Relaxed point defects in AgKSnCaO4 (P21/c)

Each is one defect in a periodic cell, named by the atoms that it adds and removes. Nearby atoms may have rearranged, and its site needn't be the most stable one. Unless it was free, the lattice is the bulk crystal's, which may come from another functional.

Pd in place of one Ag atom (Ag31Ca32K32O128PdSn32, atomic moments summing to 0.9 μB), relaxed in r2SCAN+rVV10:
256
Lattice="-12.0445 0 11.3646 -12.6309 0 -11.3522 0.2932 -13.4962 11.3584" pbc="T T T"
Ag -12.556 -0.76 -7.291
O -14.612 -1.017 -7.224
O -10.521 -0.621 -7.196
Ag -12.488 -4.185 -6.991
Sn -15.654 -2.517 -6.152
Ca -9.467 -0.859 -5.171
O -16.705 -0.971 -5.124
O -10.443 -2.748 -4.352
Ag -12.476 -2.556 -4.362
O -14.537 -2.349 -4.377
O -14.452 -6.123 -4.156
Ag -12.418 -5.935 -4.145
O -10.358 -5.725 -4.133
O -8.188 -4.347 -3.388
Ca -15.43 -4.232 -3.339
Sn -15.583 -0.856 -3.311
O -20.472 -0.658 -3.203
O -8.138 -0.657 -3.213
Sn -9.24 -5.893 -2.357
Ca -9.392 -2.516 -2.33
O -16.634 -2.401 -2.281
O -14.464 -7.776 -1.53
Ag -12.405 -7.562 -1.518
O -10.372 -7.375 -1.507
K -18.477 -4.248 -1.517
K -6.14 -4.249 -1.524
O -14.465 -1.023 -1.536
Ag -12.404 -0.814 -1.52
O -10.37 -0.626 -1.511
O -10.284 -4.399 -1.294
Ag -12.345 -4.188 -1.308
O -14.379 -4 -1.318
K -18.611 -0.876 -1.3
K -6.274 -0.874 -1.311
Ag -12.351 -11.014 -1.222
Sn -15.511 -9.269 -0.466
Ca -15.356 -5.89 -0.498
O -8.115 -5.777 -0.548
Sn -15.51 -2.518 -0.47
Sn -3.176 -2.516 -0.476
O -20.403 -2.715 -0.363
O -8.064 -2.718 -0.372
O -16.612 -4.031 0.383
O -4.276 -4.03 0.378
Ca -9.321 -7.609 0.513
Sn -9.166 -4.232 0.482
Ca -21.669 -0.854 0.523
Ca -9.319 -0.859 0.51
O -16.558 -7.722 0.562
O -16.56 -0.972 0.56
O -4.229 -0.968 0.553
O -10.294 -9.501 1.334
O -14.391 -9.104 1.308
K -18.403 -5.874 1.322
K -6.066 -5.873 1.316
O -22.635 -2.746 1.34
O -10.296 -2.749 1.33
Ag -12.331 -2.561 1.322
O -14.392 -2.351 1.306
O -2.058 -2.346 1.297
Ag -12.336 -9.396 1.363
O -14.29 -12.874 1.523
Pd -12.276 -12.685 1.543
O -14.306 -6.124 1.523
Ag -12.271 -5.938 1.532
O -10.21 -5.726 1.547
K -18.538 -2.497 1.535
K -6.2 -2.498 1.53
O -10.226 -12.467 1.553
O -8.036 -11.098 2.291
Ca -15.28 -10.984 2.34
O -20.379 -4.345 2.298
O -8.041 -4.346 2.291
Ca -15.284 -4.234 2.342
Ca -2.944 -4.231 2.333
Sn -15.436 -7.607 2.37
Sn -15.436 -0.857 2.371
Sn -3.103 -0.853 2.359
O -20.327 -7.405 2.474
O -7.988 -7.405 2.469
O -20.328 -0.657 2.475
O -7.99 -0.656 2.469
O -16.539 -6.093 3.223
O -4.2 -6.089 3.217
Sn -9.089 -12.638 3.318
Sn -21.429 -5.892 3.327
Sn -9.091 -5.891 3.322
Ca -9.238 -9.263 3.351
O -16.489 -9.149 3.401
Ca -21.579 -2.515 3.355
Ca -9.245 -2.515 3.35
O -16.488 -2.402 3.401
O -4.148 -2.4 3.394
O -14.316 -7.773 4.146
O -14.318 -1.023 4.147
K -18.331 -10.996 4.159
K -5.992 -10.999 4.157
Ag -12.255 -7.566 4.158
O -10.221 -7.376 4.169
K -18.33 -4.249 4.162
K -5.992 -4.248 4.155
Ag -12.257 -0.813 4.16
O -10.222 -0.625 4.17
Ag -12.202 -10.969 4.288
O -10.135 -11.146 4.378
O -14.236 -10.751 4.358
K -18.464 -7.624 4.376
K -6.123 -7.621 4.371
O -22.473 -4.396 4.391
O -10.137 -4.398 4.386
Ag -12.198 -4.187 4.372
O -14.233 -4 4.363
O -1.89 -3.996 4.352
K -18.463 -0.874 4.376
K -6.125 -0.873 4.367
O -7.97 -12.525 5.131
O -20.307 -5.776 5.137
O -7.967 -5.776 5.132
Ca -15.214 -12.635 5.178
Sn -15.364 -9.266 5.207
Sn -3.025 -9.265 5.204
Ca -15.211 -5.89 5.181
Ca -2.871 -5.887 5.174
Sn -15.363 -2.517 5.21
O -20.255 -9.466 5.317
O -7.915 -9.466 5.309
O -20.255 -2.716 5.315
O -7.917 -2.717 5.309
O -16.466 -10.78 6.061
O -4.127 -10.779 6.058
O -16.466 -4.031 6.063
O -4.125 -4.03 6.054
Sn -9.021 -10.979 6.159
O -16.414 -7.721 6.239
O -4.075 -7.72 6.235
Ca -21.51 -7.609 6.198
Ca -9.17 -7.606 6.191
Sn -21.356 -4.231 6.168
Sn -9.019 -4.23 6.162
O -16.413 -0.971 6.241
Ca -9.171 -0.859 6.191
K -18.258 -12.621 7.001
K -5.919 -12.621 6.994
O -22.488 -9.498 7.018
O -10.151 -9.497 7.005
Ag -12.186 -9.319 6.981
O -14.246 -9.101 6.982
O -1.907 -9.099 6.982
K -18.258 -5.875 7.001
K -5.918 -5.872 6.996
O -10.149 -2.748 7.011
Ag -12.184 -2.56 7.004
O -14.245 -2.35 6.988
O -14.16 -12.87 7.197
Ag -12.126 -12.682 7.209
O -10.066 -12.474 7.221
K -18.391 -9.248 7.217
K -6.051 -9.247 7.21
O -14.16 -6.122 7.201
Ag -12.125 -5.933 7.211
O -10.063 -5.724 7.226
K -18.389 -2.499 7.215
K -6.05 -2.498 7.207
O -20.233 -11.094 7.98
O -7.896 -11.095 7.968
Ca -15.138 -10.981 8.02
Ca -2.798 -10.982 8.018
Sn -15.29 -7.605 8.048
Sn -2.951 -7.605 8.045
O -7.894 -4.345 7.971
Ca -15.138 -4.233 8.021
O -7.842 -7.404 8.149
Sn -15.288 -0.854 8.051
O -20.183 -7.407 8.156
O -16.392 -12.84 8.9
O -4.056 -12.839 8.895
O -16.393 -6.091 8.902
O -4.053 -6.092 8.897
Sn -21.278 -12.641 9.011
Sn -8.947 -12.64 8.999
Ca -21.441 -9.266 9.039
Ca -9.099 -9.263 9.027
Sn -8.945 -5.891 9.002
Ca -9.098 -2.513 9.032
O -4.001 -9.152 9.075
O -16.341 -9.15 9.079
O -16.341 -2.399 9.079
K -18.184 -10.998 9.844
K -5.846 -10.997 9.834
O -14.172 -7.771 9.824
Ag -12.11 -7.561 9.839
O -10.076 -7.373 9.848
O -14.174 -1.019 9.832
O -10.076 -0.624 9.849
Ag -12.115 -0.76 9.918
Ag -12.052 -10.934 10.049
O -1.747 -10.754 10.041
O -14.086 -10.747 10.04
O -14.086 -3.996 10.042
O -22.327 -11.151 10.08
O -9.991 -11.145 10.062
K -18.317 -7.624 10.056
K -5.977 -7.623 10.05
O -9.992 -4.396 10.066
Ag -12.052 -4.181 10.056
O -20.156 -12.528 10.821
O -7.823 -12.524 10.808
O -7.822 -5.774 10.811
Ca -15.064 -12.637 10.86
Ca -2.733 -12.637 10.858
Sn -15.216 -9.265 10.888
Ca -15.064 -5.888 10.86
O -20.111 -9.466 10.996
O -7.77 -9.465 10.986
O -16.318 -10.779 11.742
O -3.984 -10.781 11.736
Sn -8.873 -10.978 11.839
Sn -8.874 -4.228 11.841
Sn -21.206 -10.983 11.852
O -16.267 -7.719 11.919
Ca -9.025 -7.607 11.868
K -18.109 -12.624 12.68
K -5.776 -12.619 12.672
O -10.003 -9.496 12.688
Ag -12.038 -9.309 12.68
O -14.099 -9.098 12.665
Ag -12.033 -2.48 12.667
O -14.013 -12.871 12.881
Ag -11.979 -12.681 12.89
O -9.917 -12.473 12.904
K -18.242 -9.248 12.894
K -5.904 -9.248 12.888
O -14.012 -6.122 12.88
Ag -11.978 -5.932 12.889
O -9.917 -5.723 12.904
O -7.749 -11.094 13.649
Ca -14.99 -10.981 13.701
Sn -15.143 -7.604 13.729
O -16.245 -12.839 14.583
O -3.909 -12.835 14.567
Sn -8.799 -12.639 14.68
Ca -8.951 -9.264 14.709
O -16.195 -9.149 14.76
O -14.025 -7.77 15.505
Ag -11.963 -7.562 15.516
O -9.929 -7.373 15.528
O -9.844 -11.146 15.745
Ag -11.905 -10.936 15.729
O -13.939 -10.747 15.721
Ca -14.916 -12.636 16.541
O -7.675 -12.524 16.491
Sn -8.726 -10.98 17.522
Ag -11.891 -9.31 18.359
O -13.863 -12.87 18.563
Ag -11.829 -12.686 18.579
O -9.769 -12.474 18.589
